Relaxed structures from a DFT study of a free-standing 0.99 nm thick (110) film of CuAl2 (I4/mcm); 9 atomic layers, both faces Al-terminated and cut 1.35 Å above the next Al layer, with 4.9 H atoms/nm² adsorbed in an ordered layer on the top face

They can include metastable forms, forms that only their symmetry keeps from distorting, and reference structures, such as a clean host or a free molecule. Many lattices were held, and may come from another functional.

A film (10 Al, 4 Cu and 1 H atoms), relaxed in PBEsol:
15
Lattice="4.7938 0 0 2.3969 4.2391 0 0 0 23.5" pbc="T T F"
Al 4.749 0.757 7.428
Al 4.749 3.492 7.429
Al 2.351 2.124 8.64
Cu 1.15 0.005 9.568
Cu 3.547 0.006 9.571
Al 4.747 2.125 10.27
Al 2.343 0.778 11.661
Al 2.343 3.472 11.661
Al 4.733 2.126 12.996
Cu 1.137 0.006 13.782
Cu 3.533 0.004 13.785
Al 2.336 2.125 14.407
Al 4.732 0.529 15.965
Al 4.731 3.721 15.968
H 4.707 2.126 16.647

A film (10 Al, 4 Cu and 1 H atoms), relaxed in PBEsol:
15
Lattice="4.7938 0 0 2.3969 4.2391 0 0 0 23.5" pbc="T T F"
Al 4.798 0.655 7.442
Al 4.815 3.401 7.437
Al 2.415 2.019 8.663
Cu 3.615 4.14 9.594
Cu 6.012 4.134 9.586
Al 4.812 2.016 10.299
Al 2.442 0.662 11.694
Al 2.419 3.358 11.689
Al 4.843 1.999 12.998
Cu 3.644 4.116 13.813
Cu 6.042 4.122 13.816
Al 2.447 1.998 14.567
Al 4.873 0.67 15.923
Al 4.831 3.318 15.921
H 6.066 4.095 16.958

A film (10 Al, 4 Cu and 1 H atoms), relaxed in r2SCAN:
15
Lattice="4.7938 0 0 2.3969 4.2391 0 0 0 23.5" pbc="T T F"
Al 4.894 0.708 7.549
Al 4.862 3.444 7.549
Al 2.481 2.076 8.768
Cu 3.679 4.195 9.694
Cu 6.076 4.195 9.689
Al 4.878 2.076 10.38
Al 2.471 0.729 11.792
Al 2.492 3.422 11.792
Al 4.878 2.076 13.094
Cu 3.679 4.195 13.915
Cu 6.076 4.195 13.914
Al 2.481 2.076 14.597
Al 4.864 0.755 16.017
Al 4.892 3.396 16.017
H 3.679 4.195 17.034
